Relaxed surfaces of GePd5Te2 (I4/mmm)

Miller indices refer to the conventional cell with roughly a = 4.0 Å, c = 18.4 Å. A slab's termination, or an adsorbate's site, needn't be the most stable one. Unless it was free, the lattice is the bulk crystal's, which may come from another functional.

A (001) slab (1 Ge, 5 Pd and 2 Te atoms), relaxed in RPBE:
8
Lattice="3.9648 0 0 0 3.9648 0 0 0 21.9531" pbc="T T F"
Te 0 0 7.121
Pd 1.982 0 8.921
Pd 0 1.982 8.921
Ge 0 0 10.977
Pd 1.982 1.982 10.977
Pd 1.982 0 13.032
Pd 0 1.982 13.032
Te 0 0 14.832

A (001) slab with H added as an adsorbate (4 Ge, 1 H, 20 Pd and 8 Te atoms), relaxed in RPBE with the first 20 atoms held:
33
Lattice="7.9296 0 0 0 7.9296 0 0 0 21.9531" pbc="T T F"
Te 0 0 5.871
Te 3.965 0 5.871
Te 0 3.965 5.871
Te 3.965 3.965 5.871
Pd 1.982 0 7.671
Pd 5.947 0 7.671
Pd 0 1.982 7.671
Pd 3.965 1.982 7.671
Pd 1.982 3.965 7.671
Pd 5.947 3.965 7.671
Pd 0 5.947 7.671
Pd 3.965 5.947 7.671
Ge 0 0 9.727
Ge 3.965 0 9.727
Pd 1.982 1.982 9.727
Pd 5.947 1.982 9.727
Ge 0 3.965 9.727
Ge 3.965 3.965 9.727
Pd 1.982 5.947 9.727
Pd 5.947 5.947 9.727
H 1.982 1.984 11.612
Pd 5.947 0.015 11.741
Pd 5.947 3.953 11.741
Pd 0.013 5.95 11.74
Pd 3.951 5.95 11.74
Pd 1.982 0.009 11.854
Pd 0.006 1.985 11.853
Pd 3.958 1.985 11.853
Pd 1.982 3.961 11.852
Te 4.051 4.055 13.613
Te 7.844 4.055 13.613
Te 4.052 7.846 13.613
Te 7.843 7.846 13.613

A (001) slab with S added as an adsorbate (4 Ge, 20 Pd, 1 S and 8 Te atoms), relaxed in RPBE with the first 20 atoms held:
33
Lattice="7.9296 0 0 0 7.9296 0 0 0 21.9531" pbc="T T F"
Te 0 0 5.871
Te 3.965 0 5.871
Te 0 3.965 5.871
Te 3.965 3.965 5.871
Pd 1.982 0 7.671
Pd 5.947 0 7.671
Pd 0 1.982 7.671
Pd 3.965 1.982 7.671
Pd 1.982 3.965 7.671
Pd 5.947 3.965 7.671
Pd 0 5.947 7.671
Pd 3.965 5.947 7.671
Ge 0 0 9.727
Ge 3.965 0 9.727
Pd 1.982 1.982 9.727
Pd 5.947 1.982 9.727
Ge 0 3.965 9.727
Ge 3.965 3.965 9.727
Pd 1.982 5.947 9.727
Pd 5.947 5.947 9.727
Pd 2.503 0.021 11.797
Pd 5.398 0.061 11.828
Pd 0.021 1.462 11.797
Pd 3.944 2.503 11.797
Pd 1.462 3.944 11.797
Pd 6.497 3.904 11.828
Pd 3.904 5.398 11.828
Pd 0.061 6.497 11.828
S 1.982 1.982 13.075
Te 4.878 3.992 13.919
Te 7.903 4.878 13.919
Te 3.992 7.017 13.919
Te 7.017 7.903 13.919

A (001) slab (4 Ge, 20 Pd and 8 Te atoms), relaxed in RPBE with the first 20 atoms held:
32
Lattice="7.9296 0 0 0 7.9296 0 0 0 21.9531" pbc="T T F"
Te 0 0 5.871
Te 3.965 0 5.871
Te 0 3.965 5.871
Te 3.965 3.965 5.871
Pd 1.982 0 7.671
Pd 5.947 0 7.671
Pd 0 1.982 7.671
Pd 3.965 1.982 7.671
Pd 1.982 3.965 7.671
Pd 5.947 3.965 7.671
Pd 0 5.947 7.671
Pd 3.965 5.947 7.671
Ge 0 0 9.727
Ge 3.965 0 9.727
Pd 1.982 1.982 9.727
Pd 5.947 1.982 9.727
Ge 0 3.965 9.727
Ge 3.965 3.965 9.727
Pd 1.982 5.947 9.727
Pd 5.947 5.947 9.727
Pd 2.518 0.063 11.741
Pd 0.063 1.447 11.741
Pd 3.901 2.518 11.741
Pd 1.447 3.901 11.741
Pd 5.399 0.086 11.856
Pd 6.495 3.879 11.856
Pd 3.879 5.399 11.856
Pd 0.086 6.495 11.856
Te 7.183 0.058 13.846
Te 4.711 3.906 13.846
Te 0.058 4.711 13.846
Te 3.906 7.183 13.846

A (001) slab with H added as an adsorbate (4 Ge, 1 H, 20 Pd and 8 Te atoms), relaxed in RPBE with the first 20 atoms held:
33
Lattice="7.9296 0 0 0 7.9296 0 0 0 21.9531" pbc="T T F"
Te 0 0 5.871
Te 3.965 0 5.871
Te 0 3.965 5.871
Te 3.965 3.965 5.871
Pd 1.982 0 7.671
Pd 5.947 0 7.671
Pd 0 1.982 7.671
Pd 3.965 1.982 7.671
Pd 1.982 3.965 7.671
Pd 5.947 3.965 7.671
Pd 0 5.947 7.671
Pd 3.965 5.947 7.671
Ge 0 0 9.727
Ge 3.965 0 9.727
Pd 1.982 1.982 9.727
Pd 5.947 1.982 9.727
Ge 0 3.965 9.727
Ge 3.965 3.965 9.727
Pd 1.982 5.947 9.727
Pd 5.947 5.947 9.727
Pd 2.522 0.061 11.774
Pd 5.414 0.078 11.844
Pd 0.061 1.443 11.774
H 1.983 1.98 11.783
Pd 3.904 2.522 11.774
Pd 1.443 3.904 11.773
Pd 6.481 3.886 11.844
Pd 3.887 5.414 11.844
Pd 0.079 6.481 11.845
Te 7.149 0.022 13.87
Te 4.745 3.943 13.87
Te 0.022 4.745 13.87
Te 3.944 7.149 13.87

A (001) slab with H added as an adsorbate (4 Ge, 1 H, 20 Pd and 8 Te atoms), relaxed in RPBE with the first 20 atoms held:
33
Lattice="7.9296 0 0 0 7.9296 0 0 0 21.9531" pbc="T T F"
Te 0 0 5.871
Te 3.965 0 5.871
Te 0 3.965 5.871
Te 3.965 3.965 5.871
Pd 1.982 0 7.671
Pd 5.947 0 7.671
Pd 0 1.982 7.671
Pd 3.965 1.982 7.671
Pd 1.982 3.965 7.671
Pd 5.947 3.965 7.671
Pd 0 5.947 7.671
Pd 3.965 5.947 7.671
Ge 0 0 9.727
Ge 3.965 0 9.727
Pd 1.982 1.982 9.727
Pd 5.947 1.982 9.727
Ge 0 3.965 9.727
Ge 3.965 3.965 9.727
Pd 1.982 5.947 9.727
Pd 5.947 5.947 9.727
H 6.106 1.929 11.514
Pd 2.509 0.07 11.737
Pd 1.445 3.891 11.741
Pd 0.05 1.413 11.789
Pd 3.896 2.544 11.77
Pd 3.885 5.428 11.804
Pd 0.075 6.462 11.8
Pd 5.382 0.1 11.966
Pd 6.504 3.874 11.95
Te 4.613 3.998 13.877
Te 0.129 4.759 13.885
Te 3.822 7.133 13.882
Te 7.264 7.858 13.896

A (001) slab with H added as an adsorbate (4 Ge, 1 H, 20 Pd and 8 Te atoms), relaxed in RPBE with the first 20 atoms held:
33
Lattice="7.9296 0 0 0 7.9296 0 0 0 21.9531" pbc="T T F"
Te 0 0 5.871
Te 3.965 0 5.871
Te 0 3.965 5.871
Te 3.965 3.965 5.871
Pd 1.982 0 7.671
Pd 5.947 0 7.671
Pd 0 1.982 7.671
Pd 3.965 1.982 7.671
Pd 1.982 3.965 7.671
Pd 5.947 3.965 7.671
Pd 0 5.947 7.671
Pd 3.965 5.947 7.671
Ge 0 0 9.727
Ge 3.965 0 9.727
Pd 1.982 1.982 9.727
Pd 5.947 1.982 9.727
Ge 0 3.965 9.727
Ge 3.965 3.965 9.727
Pd 1.982 5.947 9.727
Pd 5.947 5.947 9.727
H 5.947 5.947 11.436
Pd 2.5 0.044 11.74
Pd 0.044 1.465 11.74
Pd 3.921 2.5 11.74
Pd 1.465 3.921 11.74
Pd 5.369 0.05 11.898
Pd 6.525 3.915 11.898
Pd 3.915 5.369 11.898
Pd 0.05 6.525 11.898
Te 7.184 0.151 13.878
Te 4.711 3.814 13.878
Te 0.151 4.711 13.878
Te 3.814 7.184 13.878
